Relaxed crystal structures

La3MoS6 (P2/m), relaxed in r2SCAN+rVV10:
{"group": "P2/m", "cell": {"a": 6.856, "b": 8.312, "c": 8.293, "beta": 90.34}, "sites": [["La", "1a", 0, 0, 0], ["La", "1d", 0.5, 0, 0], ["La", "2k", 0, 0.2267, 0.5], ["La", "2n", 0.4707, 0.5, 0.7737], ["Mo", "1b", 0, 0.5, 0], ["Mo", "1g", 0.5, 0, 0.5], ["S", "2l", 0.5, 0.2968, 0.5], ["S", "2m", 0.2299, 0, 0.3008], ["S", "2m", 0.2415, 0, 0.7097], ["S", "2n", 0.0455, 0.5, 0.7032], ["S", "4o", 0.2626, 0.2947, 0.0218]]}

La3MoS6 (Pnnm), relaxed in r2SCAN+rVV10:
{"group": "Pnnm", "cell": {"a": 13.946, "b": 16.425, "c": 3.979}, "sites": [["La", "4g", 0.0557, 0.2845, 0.5], ["La", "4g", 0.8249, 0.1481, 0.5], ["La", "4g", 0.2622, 0.097, 0.5], ["Mo", "2a", 0, 0, 0], ["Mo", "2c", 0, 0.5, 0], ["S", "4g", 0.0263, 0.0972, 0.5], ["S", "4g", 0.8214, 0.0195, 0], ["S", "4g", 0.1912, 0.2103, 0], ["S", "4g", 0.9038, 0.2552, 0], ["S", "4g", 0.6287, 0.1004, 0.5], ["S", "4g", 0.4207, 0.0729, 0]]}

La3MoS6 (P21/m), relaxed in r2SCAN+rVV10:
{"group": "P2_1/m", "cell": {"a": 7.596, "b": 3.961, "c": 15.091, "beta": 85.28}, "sites": [["La", "2e", 0.2747, 0.25, 0.9464], ["La", "2e", 0.1291, 0.25, 0.2121], ["La", "2e", 0.6069, 0.25, 0.3465], ["Mo", "2e", 0.8651, 0.25, 0.5429], ["S", "2e", 0.4825, 0.25, 0.1132], ["S", "2e", 0.8863, 0.25, 0.9281], ["S", "2e", 0.1814, 0.25, 0.7596], ["S", "2e", 0.6685, 0.25, 0.6892], ["S", "2e", -0.0137, 0.25, 0.3945], ["S", "2e", 0.3284, 0.25, 0.5023]]}

LaMoS3 (Pnma), relaxed in r2SCAN+rVV10:
{"group": "Pnma", "cell": {"a": 7.712, "b": 3.786, "c": 13.573}, "sites": [["La", "4c", 0.5823, 0.25, 0.8325], ["Mo", "4c", 0.8784, 0.25, 0.0443], ["S", "4c", 0.9689, 0.25, 0.8792], ["S", "4c", 0.7067, 0.25, 0.206], ["S", "4c", 0.3289, 0.25, 0.0045]]}

La3MoS6 (Pmc21), relaxed in r2SCAN+rVV10:
{"group": "Pmc2_1", "cell": {"a": 3.969, "b": 59.363, "c": 7.631}, "sites": [["La", "2a", 0, 0.132, 0.5831], ["Mo", "2a", 0, 0.1806, 0.8736], ["S", "2a", 0, 0.1428, 0.9729], ["S", "2a", 0, 0.2175, 0.6989], ["S", "2a", 0, 0.1708, 0.3284], ["La", "2b", 0.5, 0.2089, 0.4173], ["Mo", "2b", 0.5, 0.159, 0.1276], ["S", "2b", 0.5, 0.1965, 0.0307], ["S", "2b", 0.5, 0.1224, 0.2981], ["S", "2b", 0.5, 0.1692, 0.6731], ["La", "2a", 0, 0.0945, 0.083], ["Mo", "2a", 0, 0.046, 0.375], ["S", "2a", 0, 0.0838, 0.4734], ["S", "2a", 0, 0.0094, 0.2032], ["S", "2a", 0, 0.0556, 0.8271], ["La", "2b", 0.5, 0.0187, 0.9176], ["Mo", "2b", 0.5, 0.0673, 0.6259], ["S", "2b", 0.5, 0.0295, 0.5276], ["S", "2b", 0.5, 0.1039, 0.7975], ["S", "2b", 0.5, 0.0576, 0.1737], ["La", "2a", 0, 0.2832, 0.3439], ["La", "2a", 0, 0.3513, 0.2258], ["S", "2a", 0, 0.326, 0.585], ["S", "2a", 0, 0.2777, 0.9541], ["S", "2a", 0, 0.2356, 0.2234], ["La", "2b", 0.5, 0.3089, 0.8133], ["La", "2b", 0.5, 0.2423, 0.9163], ["S", "2b", 0.5, 0.2676, 0.5773], ["S", "2b", 0.5, 0.3143, 0.2053], ["S", "2b", 0.5, 0.3556, 0.9359], ["La", "2a", 0, 0.4441, 0.8454], ["La", "2a", 0, 0.3768, 0.7247], ["S", "2a", 0, 0.4025, 0.0861], ["S", "2a", 0, 0.4507, 0.4554], ["S", "2a", 0, 0.4913, 0.727], ["La", "2b", 0.5, 0.4201, 0.3156], ["La", "2b", 0.5, 0.4875, 0.4369], ["S", "2b", 0.5, 0.4617, 0.0749], ["S", "2b", 0.5, 0.4135, 0.7055], ["S", "2b", 0.5, 0.3729, 0.4343]]}

La3MoS6 (P21/c), relaxed in r2SCAN+rVV10:
{"group": "P2_1/c", "cell": {"a": 7.96, "b": 14.747, "c": 7.788, "beta": 88.81}, "sites": [["Mo", "4e", 0.1046, 0.0299, 0.8485], ["La", "4e", 0.622, 0.047, 0.7687], ["La", "4e", 0.1284, 0.803, 0.6374], ["La", "4e", 0.6454, 0.8005, 0.6372], ["S", "4e", 0.1181, 0.8886, 1.005], ["S", "4e", 0.6521, 0.8906, 1.0025], ["S", "4e", 0.0955, 0.0527, 0.3352], ["S", "4e", 0.6574, 0.0437, 0.3632], ["S", "4e", 0.1165, 0.1889, 0.6676], ["S", "4e", 0.6117, 0.2258, 0.6385]]}

La3RhS6 (Pnnm), no spin, relaxed in r2SCAN+rVV10:
{"group": "Pnnm", "cell": {"a": 13.855, "b": 16.052, "c": 3.958}, "sites": [["La", "4g", 0.0648, 0.2836, 0.5], ["La", "4g", 0.8317, 0.1463, 0.5], ["La", "4g", 0.2723, 0.0911, 0.5], ["Rh", "2a", 0, 0, 0], ["Rh", "2c", 0, 0.5, 0], ["S", "4g", 0.0309, 0.091, 0.5], ["S", "4g", 0.8282, 0.018, 0], ["S", "4g", 0.1989, 0.2086, 0], ["S", "4g", 0.9123, 0.2569, 0], ["S", "4g", 0.6323, 0.0944, 0.5], ["S", "4g", 0.4332, 0.071, 0]]}

La3RhS6 (Pmc21), no spin, relaxed in r2SCAN+rVV10:
{"group": "Pmc2_1", "cell": {"a": 3.961, "b": 58.023, "c": 7.696}, "sites": [["La", "2a", 0, 0.1288, 0.5831], ["Rh", "2a", 0, 0.1782, 0.8101], ["S", "2a", 0, 0.1445, 0.9811], ["S", "2a", 0, 0.2141, 0.656], ["S", "2a", 0, 0.1668, 0.3212], ["La", "2b", 0.5, 0.2056, 0.3754], ["Rh", "2b", 0.5, 0.1551, 0.1524], ["S", "2b", 0.5, 0.1884, -0.0177], ["S", "2b", 0.5, 0.1191, 0.3013], ["S", "2b", 0.5, 0.1669, 0.6401], ["La", "2a", 0, 0.0935, 0.0831], ["Rh", "2a", 0, 0.0442, 0.3113], ["S", "2a", 0, 0.0778, 0.4818], ["S", "2a", 0, 0.008, 0.1623], ["S", "2a", 0, 0.0554, 0.8204], ["La", "2b", 0.5, 0.0176, 0.8798], ["Rh", "2b", 0.5, 0.067, 0.6518], ["S", "2b", 0.5, 0.0334, 0.4814], ["S", "2b", 0.5, 0.1031, 0.8007], ["S", "2b", 0.5, 0.0557, 0.1426], ["La", "2a", 0, 0.2794, 0.296], ["La", "2a", 0, 0.3487, 0.1736], ["S", "2a", 0, 0.3226, 0.5356], ["S", "2a", 0, 0.2735, 0.9066], ["S", "2a", 0, 0.2308, 0.174], ["La", "2b", 0.5, 0.305, 0.7639], ["La", "2b", 0.5, 0.237, 0.8772], ["S", "2b", 0.5, 0.2628, 0.5272], ["S", "2b", 0.5, 0.311, 0.1552], ["S", "2b", 0.5, 0.3528, 0.8845], ["La", "2a", 0, 0.4429, 0.7965], ["La", "2a", 0, 0.3742, 0.6727], ["S", "2a", 0, 0.4007, 0.0368], ["S", "2a", 0, 0.4498, 0.4072], ["S", "2a", 0, 0.4911, 0.6792], ["La", "2b", 0.5, 0.4186, 0.2658], ["La", "2b", 0.5, 0.4875, 0.3902], ["S", "2b", 0.5, 0.4609, 0.0256], ["S", "2b", 0.5, 0.4117, 0.6551], ["S", "2b", 0.5, 0.3704, 0.3834]]}

La3ScS6 (Pmc21), no spin, relaxed in r2SCAN+rVV10:
{"group": "Pmc2_1", "cell": {"a": 4.053, "b": 58.911, "c": 7.778}, "sites": [["La", "2a", 0, 0.1329, 0.5832], ["Sc", "2a", 0, 0.185, 0.836], ["S", "2a", 0, 0.1461, 0.9732], ["S", "2a", 0, 0.2225, 0.6832], ["S", "2a", 0, 0.1749, 0.3381], ["La", "2b", 0.5, 0.2127, 0.4081], ["Sc", "2b", 0.5, 0.1591, 0.1596], ["S", "2b", 0.5, 0.1981, 0.0222], ["S", "2b", 0.5, 0.122, 0.3084], ["S", "2b", 0.5, 0.1696, 0.6557], ["La", "2a", 0, 0.0967, 0.0831], ["Sc", "2a", 0, 0.0443, 0.339], ["S", "2a", 0, 0.0835, 0.4731], ["S", "2a", 0, 0.0074, 0.187], ["S", "2a", 0, 0.0548, 0.8381], ["La", "2b", 0.5, 0.0181, 0.9116], ["Sc", "2b", 0.5, 0.0705, 0.6561], ["S", "2b", 0.5, 0.0312, 0.522], ["S", "2b", 0.5, 0.1074, 0.808], ["S", "2b", 0.5, 0.06, 0.1569], ["La", "2a", 0, 0.2858, 0.3333], ["La", "2a", 0, 0.3535, 0.2074], ["S", "2a", 0, 0.3279, 0.5741], ["S", "2a", 0, 0.2801, 0.9411], ["S", "2a", 0, 0.2382, 0.2118], ["La", "2b", 0.5, 0.3107, 0.7983], ["La", "2b", 0.5, 0.2448, 0.9092], ["S", "2b", 0.5, 0.2701, 0.5616], ["S", "2b", 0.5, 0.3164, 0.1914], ["S", "2b", 0.5, 0.3575, 0.9187], ["La", "2a", 0, 0.4444, 0.8332], ["La", "2a", 0, 0.3775, 0.7063], ["S", "2a", 0, 0.4036, 0.076], ["S", "2a", 0, 0.4513, 0.4429], ["S", "2a", 0, 0.4917, 0.7177], ["La", "2b", 0.5, 0.4212, 0.3014], ["La", "2b", 0.5, 0.4882, 0.4292], ["S", "2b", 0.5, 0.462, 0.0588], ["S", "2b", 0.5, 0.4144, 0.6918], ["S", "2b", 0.5, 0.3739, 0.4173]]}

La3ScS6 (Pnnm), no spin, relaxed in r2SCAN+rVV10:
{"group": "Pnnm", "cell": {"a": 14.012, "b": 16.715, "c": 3.995}, "sites": [["La", "4g", 0.0484, 0.2839, 0.5], ["La", "4g", 0.8187, 0.1497, 0.5], ["La", "4g", 0.2538, 0.1002, 0.5], ["Sc", "2a", 0, 0, 0], ["Sc", "2c", 0, 0.5, 0], ["S", "4g", 0.0221, 0.1011, 0.5], ["S", "4g", 0.8182, 0.0212, 0], ["S", "4g", 0.1855, 0.211, 0], ["S", "4g", 0.8966, 0.2541, 0], ["S", "4g", 0.6239, 0.1049, 0.5], ["S", "4g", 0.4122, 0.0742, 0]]}

La3MoS6 (P21/m), relaxed in HSE06+D3:
{"group": "P2_1/m", "cell": {"a": 7.473, "b": 3.914, "c": 14.846, "beta": 85.66}, "sites": [["La", "2e", 0.2751, 0.25, 0.9464], ["La", "2e", 0.1271, 0.25, 0.212], ["La", "2e", 0.6061, 0.25, 0.3459], ["Mo", "2e", 0.8631, 0.25, 0.5433], ["S", "2e", 0.4821, 0.25, 0.115], ["S", "2e", 0.8863, 0.25, 0.9285], ["S", "2e", 0.18, 0.25, 0.7597], ["S", "2e", 0.6687, 0.25, 0.6898], ["S", "2e", 0.9857, 0.25, 0.3939], ["S", "2e", 0.3298, 0.25, 0.5025]]}

La3MoS6 (Pnnm), relaxed in HSE06+D3:
{"group": "Pnnm", "cell": {"a": 13.743, "b": 16.126, "c": 3.935}, "sites": [["La", "4g", 0.0583, 0.2846, 0.5], ["La", "4g", 0.8266, 0.1491, 0.5], ["La", "4g", 0.2634, 0.0953, 0.5], ["Mo", "2a", 0, 0, 0], ["Mo", "2c", 0, 0.5, 0], ["S", "4g", 0.0287, 0.0975, 0.5], ["S", "4g", 0.821, 0.0203, 0], ["S", "4g", 0.1923, 0.2097, 0], ["S", "4g", 0.9053, 0.2566, 0], ["S", "4g", 0.6313, 0.0993, 0.5], ["S", "4g", 0.4217, 0.0735, 0]]}

La3MoS6 (Pmc21), relaxed in r2SCAN+rVV10:
{"group": "Pmc2_1", "cell": {"a": 3.967, "b": 29.833, "c": 7.615}, "sites": [["La", "2a", 0, 0.026, 0], ["La", "2a", 0, 0.1614, 0.1171], ["La", "2a", 0, 0.4625, 0.3553], ["La", "2b", 0.5, 0.1101, 0.5865], ["La", "2b", 0.5, 0.2427, 0.6895], ["La", "2b", 0.5, 0.3095, 0.1903], ["Mo", "2a", 0, 0.3659, 0.6464], ["Mo", "2b", 0.5, 0.4087, 0.9001], ["S", "2a", 0, 0.0761, 0.3581], ["S", "2a", 0, 0.1723, 0.7272], ["S", "2a", 0, 0.2562, 0.9964], ["S", "2a", 0, 0.2923, 0.472], ["S", "2a", 0, 0.3854, 0.1012], ["S", "2a", 0, 0.4411, 0.7455], ["S", "2b", 0.5, 0.0171, 0.7095], ["S", "2b", 0.5, 0.0993, 0.9785], ["S", "2b", 0.5, 0.1924, 0.3507], ["S", "2b", 0.5, 0.334, 0.8035], ["S", "2b", 0.5, 0.3885, 0.4456], ["S", "2b", 0.5, 0.4816, 0.0705]]}
